Relaxed structures: Fr2RbBiH2F4

In Fr2RbBiH2F4, every Rb atom was replaced by Na, K or Cs. Each began in the structure of Fr2RbBiH2F4, and the atoms and the lattice relaxed within its symmetry.

Fr2RbBiH2F4 (I4/mmm), relaxed in r2SCAN (our DFT code):
{"group": "I4/mmm", "cell": {"a": 6.997, "c": 9.749}, "sites": [["Bi", "2b", 0, 0, 0.5], ["F", "8h", 0.2299, 0.2299, 0.5], ["Fr", "4d", 0, 0.5, 0.25], ["H", "4e", 0, 0, 0.2761], ["Rb", "2a", 0, 0, 0]]}

Fr2RbBiH2F4 (I4/mmm), relaxed in r2SCAN+D3(BJ) (our DFT code):
{"group": "I4/mmm", "cell": {"a": 6.966, "c": 9.687}, "sites": [["Bi", "2b", 0, 0, 0.5], ["F", "8h", 0.2305, 0.2305, 0.5], ["Fr", "4d", 0, 0.5, 0.25], ["H", "4e", 0, 0, 0.2751], ["Rb", "2a", 0, 0, 0]]}

Fr2RbBiH2F4 (I4/mmm), relaxed in SCAN+rVV10 (VASP):
{"group": "I4/mmm", "cell": {"a": 6.938, "c": 9.591}, "sites": [["Bi", "2b", 0, 0, 0.5], ["F", "8h", 0.2316, 0.2316, 0.5], ["Fr", "4d", 0, 0.5, 0.25], ["H", "4e", 0, 0, 0.2743], ["Rb", "2a", 0, 0, 0]]}

Fr2RbBiH2F4 (I4/mmm), relaxed in r2SCANh (our DFT code):
{"group": "I4/mmm", "cell": {"a": 6.987, "c": 9.752}, "sites": [["Bi", "2b", 0, 0, 0.5], ["F", "8h", 0.2296, 0.2296, 0.5], ["Fr", "4d", 0, 0.5, 0.25], ["H", "4e", 0, 0, 0.2762], ["Rb", "2a", 0, 0, 0]]}

Fr2NaBiH2F4 (I4/mmm), relaxed in PBEsol (our DFT code):
{"group": "I4/mmm", "cell": {"a": 6.519, "c": 9.224}, "sites": [["Bi", "2b", 0, 0, 0.5], ["F", "8h", 0.2474, 0.2474, 0.5], ["Fr", "4d", 0, 0.5, 0.25], ["H", "4e", 0, 0, 0.2613], ["Na", "2a", 0, 0, 0]]}

Fr2NaBiH2F4 (I4/mmm), relaxed in r2SCAN+D3(BJ) (our DFT code):
{"group": "I4/mmm", "cell": {"a": 6.511, "c": 9.218}, "sites": [["Bi", "2b", 0, 0, 0.5], ["F", "8h", 0.2483, 0.2483, 0.5], ["Fr", "4d", 0, 0.5, 0.25], ["H", "4e", 0, 0, 0.2616], ["Na", "2a", 0, 0, 0]]}

Fr2NaBiH2F4 (I4/mmm), relaxed in r2SCANh (our DFT code):
{"group": "I4/mmm", "cell": {"a": 6.529, "c": 9.305}, "sites": [["Bi", "2b", 0, 0, 0.5], ["F", "8h", 0.2473, 0.2473, 0.5], ["Fr", "4d", 0, 0.5, 0.25], ["H", "4e", 0, 0, 0.2636], ["Na", "2a", 0, 0, 0]]}

Fr2NaBiH2F4 (I4/mmm), relaxed in HSE06 (our DFT code):
{"group": "I4/mmm", "cell": {"a": 6.581, "c": 9.451}, "sites": [["Bi", "2b", 0, 0, 0.5], ["F", "8h", 0.2456, 0.2456, 0.5], ["Fr", "4d", 0, 0.5, 0.25], ["H", "4e", 0, 0, 0.2665], ["Na", "2a", 0, 0, 0]]}

Fr2KBiH2F4 (I4/mmm), relaxed in PBEsol (our DFT code):
{"group": "I4/mmm", "cell": {"a": 6.804, "c": 9.527}, "sites": [["Bi", "2b", 0, 0, 0.5], ["F", "8h", 0.2361, 0.2361, 0.5], ["Fr", "4d", 0, 0.5, 0.25], ["H", "4e", 0, 0, 0.2701], ["K", "2a", 0, 0, 0]]}

Fr2KBiH2F4 (I4/mmm), relaxed in r2SCAN+D3(BJ) (our DFT code):
{"group": "I4/mmm", "cell": {"a": 6.814, "c": 9.504}, "sites": [["Bi", "2b", 0, 0, 0.5], ["F", "8h", 0.236, 0.236, 0.5], ["Fr", "4d", 0, 0.5, 0.25], ["H", "4e", 0, 0, 0.2703], ["K", "2a", 0, 0, 0]]}

Fr2KBiH2F4 (I4/mmm), relaxed in r2SCANh (our DFT code):
{"group": "I4/mmm", "cell": {"a": 6.838, "c": 9.573}, "sites": [["Bi", "2b", 0, 0, 0.5], ["F", "8h", 0.2349, 0.2349, 0.5], ["Fr", "4d", 0, 0.5, 0.25], ["H", "4e", 0, 0, 0.2716], ["K", "2a", 0, 0, 0]]}

Fr2KBiH2F4 (I4/mmm), relaxed in HSE06 (our DFT code):
{"group": "I4/mmm", "cell": {"a": 6.899, "c": 9.7}, "sites": [["Bi", "2b", 0, 0, 0.5], ["F", "8h", 0.2333, 0.2333, 0.5], ["Fr", "4d", 0, 0.5, 0.25], ["H", "4e", 0, 0, 0.2735], ["K", "2a", 0, 0, 0]]}

Fr2CsBiH2F4 (I4/mmm), relaxed in PBEsol (our DFT code):
{"group": "I4/mmm", "cell": {"a": 7.119, "c": 9.966}, "sites": [["Bi", "2b", 0, 0, 0.5], ["Cs", "2a", 0, 0, 0], ["F", "8h", 0.2253, 0.2253, 0.5], ["Fr", "4d", 0, 0.5, 0.25], ["H", "4e", 0, 0, 0.2807]]}

Fr2CsBiH2F4 (I4/mmm), relaxed in r2SCAN+D3(BJ) (our DFT code):
{"group": "I4/mmm", "cell": {"a": 7.149, "c": 9.959}, "sites": [["Bi", "2b", 0, 0, 0.5], ["Cs", "2a", 0, 0, 0], ["F", "8h", 0.2244, 0.2244, 0.5], ["Fr", "4d", 0, 0.5, 0.25], ["H", "4e", 0, 0, 0.2815]]}

Fr2CsBiH2F4 (I4/mmm), relaxed in SCAN+rVV10 (VASP):
{"group": "I4/mmm", "cell": {"a": 7.121, "c": 9.864}, "sites": [["Bi", "2b", 0, 0, 0.5], ["Cs", "2a", 0, 0, 0], ["F", "8h", 0.2254, 0.2254, 0.5], ["Fr", "4d", 0, 0.5, 0.25], ["H", "4e", 0, 0, 0.2807]]}

Fr2CsBiH2F4 (I4/mmm), relaxed in r2SCANh (our DFT code):
{"group": "I4/mmm", "cell": {"a": 7.168, "c": 10.032}, "sites": [["Bi", "2b", 0, 0, 0.5], ["Cs", "2a", 0, 0, 0], ["F", "8h", 0.2236, 0.2236, 0.5], ["Fr", "4d", 0, 0.5, 0.25], ["H", "4e", 0, 0, 0.2826]]}

Fr2CsBiH2F4 (I4/mmm), relaxed in HSE06 (our DFT code):
{"group": "I4/mmm", "cell": {"a": 7.219, "c": 10.146}, "sites": [["Bi", "2b", 0, 0, 0.5], ["Cs", "2a", 0, 0, 0], ["F", "8h", 0.2226, 0.2226, 0.5], ["Fr", "4d", 0, 0.5, 0.25], ["H", "4e", 0, 0, 0.2839]]}
